Relaxed structures: amorphous In67Mg19W14 oxide

A learned potential made each cell by melting and quenching, and DFT then relaxed it at 0 K.

A cell of the glass, with its volume free (In26Mg7O61W5), relaxed in r2SCAN+rVV10:
99
Lattice="10.8692 0 0 0 10.8692 0 0 0 10.8692" pbc="T T T"
In 7.427 1.181 0.034
O 5.689 8.727 0.313
O 0.23 6.913 0.488
W 3.354 4.202 0.563
O 2.761 7.464 0.822
In 9.284 6.084 0.94
O 9.123 1.844 0.965
O 3.806 2.566 1.001
O 6.653 2.938 0.98
O 4.689 5.43 1.013
O 5.938 0.265 1.26
In 2.464 9.472 1.443
In 0.103 1.001 1.495
O 10.307 4.177 1.493
O 10.752 9.822 1.494
O 8.051 9.178 1.584
O 7.493 5.312 1.719
O 2.245 4.616 1.975
W 6.228 9.353 2.158
O 2.167 0.681 2.254
Mg 5.468 2.003 2.35
In 8.374 3.396 2.281
In 1.301 6.651 2.284
O 4.297 9.383 2.592
In 5.758 5.57 2.913
O 9.913 6.832 2.905
O 6.218 7.64 2.914
In 9.582 8.895 3.028
O 1.61 8.517 3.168
O 0.127 1.758 3.448
In 0.523 3.883 3.352
O 7.365 2.095 3.634
O 6.698 10.245 3.631
O 5.008 3.727 3.667
O 4.321 1.089 3.948
W 2.534 1.211 3.928
O 9.452 3.984 4.125
O 1.414 5.579 4.324
O 4.267 6.451 4.298
In 3.343 8.401 4.286
O 2.259 2.944 4.454
In 9.23 1.385 4.648
O 9.655 10.169 4.633
In 9.019 5.939 4.699
O 6.977 5.425 4.758
O 8.11 8.021 4.788
O 1.972 10.854 5.034
In 3.487 4.627 5.055
Mg 5.704 0.033 5.152
In 6.123 7.432 5.226
In 6.449 3.298 5.279
O 4.868 9.196 5.484
O 10.211 7.333 5.783
O 8.102 2.391 6.168
O 2.343 8.182 6.159
In 1.179 6.504 6.326
W 9.037 8.924 6.264
O 10.558 2.01 6.42
O 7.69 10.184 6.383
O 5.686 1.37 6.571
Mg 1.408 9.864 6.612
O 4.999 4.031 6.659
O 9.023 4.764 6.971
O 2.601 5.071 6.96
O 5.462 7.15 7.118
O 10.421 9.68 7.09
W 9.451 2.979 7.446
In 4.086 8.783 7.51
O 8.302 7.856 7.616
O 2.799 10.375 7.794
In 7.03 0.439 7.987
In 4.583 2.382 8.089
In 4.562 5.625 8.122
O 0.478 6.384 8.329
O 2.603 2.239 8.392
Mg 1.738 3.95 8.368
O 10.734 3.572 8.628
In 9.323 6.142 8.594
O 5.675 9.678 8.581
O 8.506 2.065 8.727
O 3.486 7.287 9.031
In 1.897 0.478 9.386
In 6.946 8.266 9.398
O 5.829 1.333 9.477
O 4.7 4.053 9.618
O 6.054 6.378 9.677
O 0.738 9.402 9.661
O 8.091 10.328 9.742
In 1.552 7.439 9.825
O 8.717 4.713 10.086
O 2.173 4.628 10.152
O 8.754 7.496 10.206
Mg 5.026 10.517 10.361
O 0.652 1.691 10.543
Mg 10.182 3.198 10.539
In 6.613 4.612 10.608
In 9.761 9.317 10.556
O 3.183 10.479 10.731
Mg 4.505 7.211 10.816

A cell of the glass, with its volume free (In26Mg7O64W6), relaxed in r2SCAN+rVV10:
103
Lattice="10.9996 0 0 0 10.9996 0 0 0 10.9996" pbc="T T T"
Mg 7.171 1.088 0.13
O 3.751 8.103 0.409
O 2.913 2.609 0.517
O 5.092 5.795 0.636
O 9.037 6.087 0.697
O 9.183 9.013 0.81
O 6.67 8.155 0.873
Mg 5.208 9.424 0.91
In 2.28 9.731 0.925
In 4.761 3.593 0.978
O 0.333 3.784 1.175
In 10.542 7.481 1.274
O 0.745 0.248 1.388
W 3.247 6.504 1.417
O 6.994 4.092 1.542
In 7.119 6.227 1.548
O 1.444 6.465 1.485
O 6.614 10.829 1.562
In 1.39 2.15 1.875
O 3.294 4.744 2.028
O 4 10.148 2.283
O 0.935 8.888 2.451
In 7.783 9.284 2.484
O 5.283 2.497 2.698
Mg 0.472 5.033 2.808
O 3.736 7.332 2.927
O 8.143 2.043 2.974
O 9.55 10.337 3.011
O 10.354 6.59 3.116
In 5.48 0.511 3.193
W 7.019 3.416 3.317
O 7.461 7.336 3.373
O 2.399 2.454 3.625
O 5.501 4.857 3.656
W 0.271 10.056 3.73
O 8.042 4.662 4.13
In 3.64 4.014 4.169
O 1.883 5.401 4.228
In 3.718 9.176 4.214
O 2.054 10.453 4.173
O 10.65 3.993 4.317
O 7.152 10.528 4.261
O 0.053 0.857 4.369
In 8.879 0.719 4.609
In 9.089 6.559 4.65
O 4.433 0.234 5.017
O 6.455 2.6 4.956
In 5.589 6.39 5.022
O 10.733 9.067 5.085
O 5.33 8.37 5.18
In 2.33 1.241 5.279
O 2.414 8.035 5.435
O 9.007 2.462 5.702
Mg 6.953 9.259 5.721
O 3.758 5.493 5.801
W 1.847 6.407 5.766
O 0.07 6.504 5.847
W 10.334 3.678 6.025
O 3.799 2.74 6.065
O 8.303 7.848 6.119
Mg 7.476 3.77 6.228
In 5.425 1.428 6.433
O 1.124 3.404 6.462
O 9.209 4.999 6.571
O 6.58 5.463 6.559
O 8.942 10.811 6.692
O 1.758 0.468 7.085
In 9.875 8.97 7.093
O 6.236 10.147 7.3
In 3.388 4.212 7.527
O 6.971 2.291 7.619
O 2.112 5.963 7.595
O 10.081 2.768 7.92
In 7.725 6.576 7.863
O 0.718 8.417 7.863
O 4.4 0.694 8.233
In 0.945 2.011 8.214
O 3.63 8.82 8.277
In 8.796 1.171 8.353
In 1.727 10.024 8.609
W 4.974 9.983 8.561
O 9.027 7.974 8.786
O 4.898 4.657 8.878
O 6.107 7.873 8.88
O 2.497 3.022 9.037
O 0.029 0.328 9.189
In 6.616 3.512 9.313
In 1.011 6.886 9.265
O 7.815 5.164 9.381
O 0.194 5.074 9.715
In 4.676 6.589 9.661
Mg 3.657 1.607 9.982
O 8.377 10.859 10.01
In 7.731 8.792 10.169
O 5.751 10.168 10.166
O 2.97 10.722 10.175
O 8.381 2.535 10.263
O 2.757 5.983 10.354
O 5.54 2.199 10.576
Mg 1.745 4.165 10.636
In 9.458 4.37 10.581
O 0.745 8.667 10.682
In 10.344 10.516 10.959

A cell of the glass, with its volume free (In26Mg8O62W5), relaxed in r2SCAN+rVV10:
101
Lattice="11.0141 0 0 0 11.0141 0 0 0 11.0141" pbc="T T T"
O 7.511 3.537 0.227
In 5.332 8.348 0.167
Mg 2.416 8.689 0.2
In 8.286 9.597 0.383
In 4.927 0.574 0.519
In 10.113 6.844 0.607
Mg 0.04 3.93 0.84
O 5.088 4.291 0.869
O 3.465 1.881 1.043
O 1.968 4.301 0.972
O 1.125 7.279 1.015
O 10.009 2.235 1.092
O 6.221 10.04 1.222
O 8.663 7.826 1.64
W 6.542 3.523 1.734
O 2.94 9.799 1.717
O 6.244 1.72 1.805
Mg 7.047 6.733 1.912
O 9.186 10.369 2.116
Mg 3.509 3.713 2.153
O 10.449 5.209 2.243
O 5.381 7.685 2.243
O 0.835 0.486 2.443
O 7.482 4.968 2.518
In 9.751 1.148 2.931
In 1.129 6.212 3.096
W 1.862 10.215 3.144
In 6.048 9.634 3.24
O 8.073 2.565 3.334
O 5.231 3.558 3.317
O 3.127 5.395 3.34
In 9.438 8.852 3.53
O 2.523 2.733 3.635
O 2.095 8.153 3.59
In 9.198 4.34 3.698
In 4.032 7.152 3.82
O 10.736 2.717 4.018
O 7.506 8.366 4.092
O 0.318 9.762 4.242
O 2.915 10.94 4.333
In 6.287 2.047 4.381
O 10.455 7.197 4.367
O 5.801 0.146 4.626
O 4.757 8.815 4.708
O 8.913 10.912 4.792
W 1.365 3.064 4.886
Mg 4.346 4.471 4.874
O 0.842 4.861 4.93
O 5.521 6.066 5.364
O 8.37 4.925 5.465
In 1.18 8.351 5.603
In 6.363 7.976 5.844
Mg 4.243 10.399 5.791
O 1.364 1.666 6.025
O 5.617 3.22 5.996
O 2.795 6.852 5.96
O 2.882 3.82 6.214
In 9.35 6.565 6.166
W 9.215 11.002 6.56
O 9.819 1.628 6.767
In 6.646 4.909 6.867
In 1.644 5.463 7.048
O 0.087 7.138 7.039
O 8.097 8.048 6.958
O 2.487 9.399 6.96
O 10.462 9.803 7.075
O 5.234 9.101 7.262
O 4.391 0.602 7.353
O 7.69 11.013 7.475
In 4.235 2.685 7.616
O 0.183 4.14 7.587
In 3.748 7.664 7.688
In 0.576 2.16 7.925
O 8.351 5.585 8.093
O 5.549 6.542 8.194
O 5.843 3.829 8.58
In 5.912 10.579 8.578
In 2.777 10.671 8.614
O 2.49 1.738 8.712
O 1.982 6.877 8.684
In 0.168 8.455 8.68
Mg 9.822 4.596 8.861
In 7.6 7.353 8.967
O 10.707 0.564 9.191
O 8.953 2.803 9.179
O 3.237 4.412 9.381
Mg 7.009 2.661 9.577
O 5.754 1.263 9.75
O 6.901 9.143 9.82
O 1.452 9.552 9.781
In 5.103 5.37 9.959
O 9.522 8.158 9.969
O 4.189 9.983 10.134
O 0.418 2.793 10.154
W 9.808 1.662 10.314
O 10.749 5.349 10.394
In 2.522 2.781 10.539
In 1.98 5.854 10.533
O 8.456 0.534 10.657
O 3.732 7.117 10.71
O 6.664 6.611 10.857

A cell of the glass, with its volume free (In26Mg7O64W6), relaxed in r2SCAN+rVV10:
103
Lattice="10.9823 0 0 0 10.9823 0 0 0 10.9823" pbc="T T T"
O 7.696 2.865 0.066
O 9.36 5.896 0.21
O 6.004 0.426 0.348
In 5.464 8.864 0.336
O 10.573 2.899 0.499
In 3.031 6.161 0.607
O 2.171 1.489 0.735
In 1.358 9.186 0.669
O 6.814 5.435 1.008
O 8.732 0.761 1.183
In 4.004 0.888 1.402
In 8.972 4.167 1.351
O 3.803 9.775 1.406
O 5.266 2.656 1.451
In 9.327 7.661 1.51
In 0.216 1.202 1.575
W 7.157 1.455 1.567
O 2.334 4.358 1.628
O 1.978 7.552 1.749
O 4.526 5.928 2.117
O 5.889 8.16 2.246
O 0.448 10.239 2.205
O 8.635 9.387 2.419
Mg 4.195 3.988 2.541
O 7.877 2.845 2.653
W 6.232 6.207 2.835
O 8.146 6.427 2.813
O 10.177 4.687 2.933
O 6.634 0.476 2.958
In 1.105 3.994 3.341
O 10.527 7.719 3.37
O 4.01 0.603 3.515
O 0.747 1.952 3.465
In 3.873 9.4 3.468
In 6.984 9.376 3.61
O 5.989 4.568 3.666
In 1.565 7.39 3.797
In 10.118 9.791 3.788
O 3.1 3.515 4.069
Mg 2.451 1.494 4.319
In 9.614 6.075 4.435
O 6.3 7.093 4.444
O 3.497 7.602 4.412
In 7.537 3.244 4.62
O 2.073 10.238 4.56
O 0.924 5.625 4.753
O 5.41 9.586 5.04
O 8.149 10.203 5.161
O 5.993 2.367 5.516
In 5.004 0.575 5.583
O 8.653 4.651 5.639
O 9.02 2.041 5.738
In 4.379 3.7 5.716
O 10.637 10.118 5.703
Mg 4.848 7.276 5.877
O 1.154 8.085 5.896
O 8.782 7.317 6.014
O 3.402 1.809 6.111
W 1.603 10.06 6.321
O 5.425 5.308 6.498
Mg 9.28 0.237 6.585
In 1.75 6.029 6.639
O 0.207 3.783 6.694
In 7.251 9.102 6.66
O 1.197 0.785 6.859
O 3.312 9.938 7.005
W 9.55 3.143 7.126
In 10.28 8.208 7.133
Mg 1.94 2.681 7.217
O 2.93 4.411 7.213
In 7.423 5.855 7.212
O 6.275 0.137 7.382
O 6.16 7.637 7.405
O 3.404 7.105 7.48
O 8.093 3.867 7.881
O 8.916 9.652 7.91
O 0.798 9.471 8.01
O 0.356 6.61 8.083
O 9.808 1.659 8.156
In 4.39 5.53 8.459
O 8.912 6.693 8.81
In 3.437 8.741 8.768
In 1.132 0.393 9.148
O 1.679 2.348 9.075
O 10.253 4.233 9.103
W 6.123 0.506 9.174
O 6.325 5.378 9.219
O 5.379 2.106 9.261
O 5.145 9.941 9.46
O 7.866 0.484 9.573
W 10.491 5.887 9.604
In 9.114 9.632 10.019
O 2.371 9.963 10.057
Mg 9.323 1.846 10.204
O 3.796 4.532 10.288
Mg 7.511 6.488 10.31
O 4.163 7.458 10.313
O 10.54 0.178 10.458
O 1.138 5.666 10.457
In 5.849 3.905 10.699
In 1.802 3.406 10.8
O 10.548 8.222 10.815
O 7.571 8.404 10.86

A cell of the glass, with its volume free (In26Mg8O62W5), relaxed in r2SCAN+rVV10:
101
Lattice="10.9277 0 0 0 10.9277 0 0 0 10.9277" pbc="T T T"
O 8.37 3.255 0.124
In 6.59 1.257 0.325
In 4.116 8.848 0.293
In 3.334 3.592 0.534
O 7.842 6.763 0.627
In 5.817 6.176 0.668
O 5.011 2.378 0.999
O 10.464 7.751 1.148
O 2.73 10.003 1.219
O 1.343 4.034 1.304
O 5.451 10.498 1.268
O 0.002 10.597 1.255
O 2.4 1.811 1.351
O 4.218 5.168 1.653
In 0.497 5.826 1.9
O 10.169 2.402 1.977
O 6.753 4.361 1.987
O 2.078 7.166 2.041
O 4.994 7.793 1.978
In 1.064 8.987 2.046
W 8.293 3.443 2.133
O 9.388 4.897 2.141
O 7.708 1.506 2.178
In 4.092 0.898 2.266
In 8.769 7.451 2.395
In 9.624 0.426 2.661
In 6.287 9.242 2.787
O 8.499 9.528 2.82
In 1.29 2.607 3.044
Mg 5.054 3.974 3.088
In 3.686 6.636 3.225
O 10.255 6.699 3.669
O 2.739 1.015 3.848
O 5.316 2.127 3.792
O 7.216 7.544 3.863
O 8.259 3.221 3.975
O 3.159 3.803 3.987
O 0.481 4.228 4.102
O 1.29 9.213 4.103
Mg 7.024 1.345 4.242
O 5.323 5.63 4.267
O 0.127 1.056 4.363
O 6.373 10.381 4.456
In 9.533 4.873 4.655
O 8.746 0.451 4.855
O 2.342 6.617 4.888
Mg 8.196 9.373 4.95
O 4.816 8.084 5.105
In 0.486 7.616 5.173
In 3.871 2.185 5.289
In 1.894 10.731 5.309
W 6.323 6.706 5.455
In 1.93 4.679 5.559
O 7.703 5.513 5.672
O 9.897 8.812 5.915
Mg 5.288 9.858 5.962
W 9.97 1.176 6.05
O 9.802 2.942 6.212
O 3.735 0.266 6.328
O 6.705 1.485 6.278
O 10.462 5.833 6.357
Mg 3.5 7.271 6.358
O 7.278 8.137 6.379
O 2.35 2.925 6.538
O 0.682 0.678 6.843
O 5.296 6.365 6.982
O 2.116 8.654 6.979
O 5.091 3.503 7.117
In 9.157 7.446 7.285
O 2.631 5.787 7.421
O 9.116 0.579 7.547
Mg 9.57 4.432 7.6
W 6.433 2.456 7.7
O 5.568 9.941 7.851
O 7.873 3.404 8.2
Mg 4.094 0.165 8.348
In 1.49 2.269 8.282
In 4.37 5.093 8.431
O 0.238 7.394 8.608
O 0.143 3.808 8.662
O 8.711 5.909 8.692
W 1.758 8.58 8.786
O 8.838 8.732 9.043
O 5.751 1.514 9.062
In 1.298 5.518 9.122
In 6.796 9.146 9.172
O 3.245 9.551 9.319
O 2.804 1.203 9.386
O 2.852 4.122 9.549
O 0.632 9.835 9.499
In 9.617 10.773 9.488
Mg 7.674 4.651 9.792
O 10.91 1.475 9.922
O 5.772 4.87 9.913
O 2.441 7.273 9.904
O 5.541 7.83 10.175
In 9.558 7.12 10.282
O 7.723 10.786 10.304
O 10.776 5.452 10.715
In 1.595 0.431 10.926
In 10.598 3.31 10.923

A cell of the glass, with its volume free (In26Mg7O61W5), relaxed in r2SCAN+rVV10:
99
Lattice="10.862 0 0 0 10.862 0 0 0 10.862" pbc="T T T"
In 7.291 2.306 0.034
O 4.322 6.115 0.047
In 1.187 9.252 0.03
In 10.07 1.094 0.236
O 5.519 1.152 0.254
O 3.263 3.12 0.345
Mg 2.341 6.292 0.438
W 8.655 7.352 0.364
O 6.912 6.711 0.609
Mg 6.645 10.235 0.614
O 2.692 10.752 0.572
O 5.959 3.889 0.801
O 9.189 3.17 0.85
O 8.079 0.662 1.29
O 9.749 6.286 1.354
O 2.04 8.024 1.45
O 0.077 10.618 1.638
Mg 4.778 2.497 1.663
In 3.838 9.256 1.841
In 5.404 5.717 1.854
O 8.232 8.497 1.863
O 1.541 5.179 1.976
In 1.859 0.906 2.197
O 5.827 10.083 2.453
O 3.342 2.166 2.94
In 9.671 3.19 2.915
O 4.65 7.568 2.876
In 0.285 6.402 3.005
In 9.66 9.576 2.99
O 6.128 2.628 3.226
Mg 2.279 3.826 3.186
In 7.095 0.83 3.262
O 0.707 2.313 3.278
O 4.054 4.863 3.296
In 6.586 8.336 3.421
O 2.968 10.395 3.415
O 6.777 5.895 3.514
O 8.998 1.54 3.923
O 9.943 4.9 3.939
O 9.553 7.592 4.073
O 7.953 9.963 4.126
In 3.433 6.639 4.433
O 1.468 7.392 4.41
In 5.746 4.221 4.528
Mg 8.456 5.989 4.5
Mg 3.602 1.158 4.612
O 0.002 9.911 4.646
In 2.067 9.446 4.995
In 10.781 1.145 5.062
O 1.712 4.479 5.192
O 5.44 0.525 5.327
O 6.288 8.409 5.495
O 1.976 0.659 5.749
O 4.609 5.482 5.839
O 4.144 2.698 5.95
O 10.121 3.093 5.892
In 10.43 8.03 5.927
O 3.493 8.255 5.912
In 7.519 9.889 6.126
O 6.687 3.299 6.31
O 7.679 5.952 6.261
W 0.378 4.377 6.434
W 5.656 1.808 6.621
O 10.497 6.003 6.667
In 5.835 6.878 6.741
Mg 3.269 4.384 6.821
O 7.443 0.909 6.886
O 10.303 0.698 7.104
O 1.148 8.829 7.063
O 8.929 8.82 7.208
O 2.471 6.265 7.361
O 1.469 3.64 7.675
In 1.378 0.258 7.804
In 8.907 2.096 7.816
W 2.743 7.965 7.849
In 8.135 5.175 8.072
O 4.596 7.913 8.164
O 5.15 1.336 8.25
O 9.82 3.934 8.282
O 3.035 9.95 8.347
O 3.741 4.021 8.719
O 6.304 6.074 8.676
O 2.501 1.609 9.026
In 9.218 9.767 9.014
O 7.22 3.426 9.091
O 8.603 0.934 9.562
O 2.071 7.749 9.551
O 0.238 10.608 9.594
W 2.292 3.294 9.75
In 4.081 0.223 9.81
In 5.424 4.517 9.766
O 8.982 6.08 9.806
O 1.421 4.968 10.044
In 5.614 7.632 9.981
O 7.569 8.795 10.045
O 0.577 2.604 10.438
In 10.276 4.475 10.408
O 10.017 8.488 10.63
O 4.925 9.343 10.831
